Relaxed surfaces of KMo10Ti3S26 (P-6)

Miller indices refer to the conventional cell with roughly a = 11.7 Å, c = 8.4 Å. A slab's termination, or an adsorbate's site, needn't be the most stable one. Unless it was free, the lattice is the bulk crystal's, which may come from another functional.

A (0001) slab (1 K, 10 Mo, 26 S and 3 Ti atoms), relaxed in RPBE with the first 26 atoms held:
40
Lattice="11.7535 0 0 -5.8767 10.1788 0 0 0 21.5193" pbc="T T F"
S 6.84 0.237 6.543
S 3.578 1.064 6.542
S 0.401 1.823 6.53
S 9.043 2.566 6.542
S 2.662 4.136 6.543
S -0.486 4.967 6.53
S 8.128 5.805 6.543
S 5.009 6.549 6.542
S 1.818 7.274 6.53
S -1.332 8.116 6.53
S -4.499 8.92 6.53
S 4.098 9.615 6.53
S 5.877 3.393 6.582
Mo 0 0 8.08
Mo 8.651 0.729 8.08
Ti 5.427 1.516 8.08
Mo 2.183 2.323 8.08
Mo -0.925 3.14 8.08
Ti 7.727 3.942 8.08
Ti 4.477 4.721 8.08
Mo 1.324 5.466 8.08
Mo -1.805 6.299 8.08
Mo 6.797 7.127 8.08
Mo 3.62 7.807 8.08
Mo 0.481 8.593 8.08
Mo -2.695 9.41 8.08
S 6.838 0.235 9.621
S 3.577 1.062 9.627
S 0.402 1.838 9.628
S 9.045 2.567 9.627
S 5.877 3.393 9.591
S 2.661 4.139 9.621
S -0.487 4.97 9.627
S 8.131 5.805 9.621
S 5.007 6.55 9.627
S 1.816 7.272 9.627
S -1.329 8.115 9.627
S -4.486 8.912 9.628
S 4.084 9.608 9.628
K 0 0 12.133

A (0001) slab with H added as an adsorbate (1 H, 1 K, 10 Mo, 26 S and 3 Ti atoms), relaxed in RPBE with the first 14 atoms held:
41
Lattice="11.7535 0 0 -5.8767 10.1788 0 0 0 21.5193" pbc="T T F"
K 0 0 6.875
S 6.84 0.236 9.4
S 3.577 1.064 9.397
S 0.401 1.829 9.389
S 9.044 2.566 9.397
S 5.877 3.393 9.438
S 2.661 4.137 9.4
S -0.487 4.969 9.391
S 8.129 5.806 9.4
S 5.009 6.549 9.397
S 1.817 7.272 9.391
S -1.33 8.116 9.391
S -4.493 8.917 9.389
S 4.093 9.611 9.389
Mo 0 0 10.941
Mo 8.647 0.734 10.945
Ti 5.41 1.447 10.901
Mo 2.189 2.323 10.945
Mo -0.918 3.135 10.939
Ti 7.796 3.961 10.901
Ti 4.425 4.77 10.901
Mo 1.323 5.466 10.938
Mo -1.804 6.3 10.938
Mo 6.794 7.121 10.945
Mo 3.621 7.816 10.939
Mo 0.481 8.591 10.938
Mo -2.703 9.407 10.939
S 5.877 3.393 12.313
S 6.827 0.231 12.48
S 3.587 1.05 12.481
S 0.408 1.822 12.493
S 9.051 2.581 12.481
S 2.664 4.151 12.481
S -0.483 4.968 12.486
S 8.14 5.797 12.48
S 4.993 6.547 12.481
S 1.816 7.276 12.486
S -1.333 8.113 12.486
S -4.503 8.915 12.493
S 4.095 9.621 12.493
H 5.877 3.392 13.675

A (0001) slab with H added as an adsorbate (1 H, 1 K, 10 Mo, 26 S and 3 Ti atoms), relaxed in RPBE with the first 26 atoms held:
41
Lattice="11.7535 0 0 -5.8767 10.1788 0 0 0 21.5193" pbc="T T F"
S 6.84 0.237 6.543
S 3.578 1.064 6.542
S 0.401 1.823 6.53
S 9.043 2.566 6.542
S 2.662 4.136 6.543
S -0.486 4.967 6.53
S 8.128 5.805 6.543
S 5.009 6.549 6.542
S 1.818 7.274 6.53
S -1.332 8.116 6.53
S -4.499 8.92 6.53
S 4.098 9.615 6.53
S 5.877 3.393 6.582
Mo 0 0 8.08
Mo 8.651 0.729 8.08
Ti 5.427 1.516 8.08
Mo 2.183 2.323 8.08
Mo -0.925 3.14 8.08
Ti 7.727 3.942 8.08
Ti 4.477 4.721 8.08
Mo 1.324 5.466 8.08
Mo -1.805 6.299 8.08
Mo 6.797 7.127 8.08
Mo 3.62 7.807 8.08
Mo 0.481 8.593 8.08
Mo -2.695 9.41 8.08
S 5.877 3.393 9.541
S 6.829 0.234 9.624
S 3.587 1.057 9.629
S 0.404 1.84 9.628
S 9.045 2.578 9.629
S 2.665 4.147 9.624
S -0.485 4.971 9.625
S 8.136 5.797 9.624
S 4.999 6.544 9.629
S 1.814 7.273 9.625
S -1.329 8.113 9.625
S -4.486 8.909 9.628
S 4.082 9.609 9.628
H 5.877 3.393 10.898
K 0 0 12.108

A (0001) slab with OH added as an adsorbate (1 H, 1 K, 10 Mo, 1 O, 26 S and 3 Ti atoms), relaxed in RPBE with the first 14 atoms held:
42
Lattice="11.7535 0 0 -5.8767 10.1788 0 0 0 21.5193" pbc="T T F"
K 0 0 6.875
S 6.84 0.236 9.4
S 3.577 1.064 9.397
S 0.401 1.829 9.389
S 9.044 2.566 9.397
S 5.877 3.393 9.438
S 2.661 4.137 9.4
S -0.487 4.969 9.391
S 8.129 5.806 9.4
S 5.009 6.549 9.397
S 1.817 7.272 9.391
S -1.33 8.116 9.391
S -4.493 8.917 9.389
S 4.093 9.611 9.389
Mo 0 0 10.943
Mo 8.646 0.734 10.948
Ti 5.405 1.428 10.901
Mo 2.191 2.323 10.948
Mo -0.916 3.136 10.94
Ti 7.815 3.967 10.891
Ti 4.412 4.784 10.892
Mo 1.323 5.467 10.939
Mo -1.802 6.298 10.941
Mo 6.793 7.12 10.947
Mo 3.62 7.817 10.94
Mo 0.48 8.591 10.939
Mo -2.702 9.405 10.94
S 5.885 3.392 12.213
S 6.825 0.231 12.485
S 3.589 1.05 12.487
S 0.409 1.822 12.495
S 9.051 2.582 12.485
S 2.669 4.152 12.482
S -0.48 4.967 12.489
S 8.136 5.793 12.488
S 4.992 6.545 12.485
S 1.815 7.277 12.488
S -1.333 8.113 12.488
S -4.503 8.915 12.494
S 4.094 9.622 12.495
O 5.871 3.335 13.889
H 6.399 4.098 14.201

A (0001) slab with OH added as an adsorbate (1 H, 1 K, 10 Mo, 1 O, 26 S and 3 Ti atoms), relaxed in RPBE with the first 26 atoms held:
42
Lattice="11.7535 0 0 -5.8767 10.1788 0 0 0 21.5193" pbc="T T F"
S 6.84 0.237 6.543
S 3.578 1.064 6.542
S 0.401 1.823 6.53
S 9.043 2.566 6.542
S 2.662 4.136 6.543
S -0.486 4.967 6.53
S 8.128 5.805 6.543
S 5.009 6.549 6.542
S 1.818 7.274 6.53
S -1.332 8.116 6.53
S -4.499 8.92 6.53
S 4.098 9.615 6.53
S 5.877 3.393 6.582
Mo 0 0 8.08
Mo 8.651 0.729 8.08
Ti 5.427 1.516 8.08
Mo 2.183 2.323 8.08
Mo -0.925 3.14 8.08
Ti 7.727 3.942 8.08
Ti 4.477 4.721 8.08
Mo 1.324 5.466 8.08
Mo -1.805 6.299 8.08
Mo 6.797 7.127 8.08
Mo 3.62 7.807 8.08
Mo 0.481 8.593 8.08
Mo -2.695 9.41 8.08
S 5.892 3.396 9.471
S 6.829 0.236 9.624
S 3.589 1.06 9.631
S 0.404 1.84 9.628
S 9.043 2.577 9.632
S 2.67 4.146 9.623
S -0.483 4.972 9.625
S 8.13 5.794 9.632
S 4.999 6.543 9.63
S 1.813 7.273 9.625
S -1.329 8.113 9.625
S -4.486 8.911 9.628
S 4.082 9.609 9.629
O 5.945 3.416 11.152
H 6.661 4.053 11.357
K 0.006 0.02 12.121
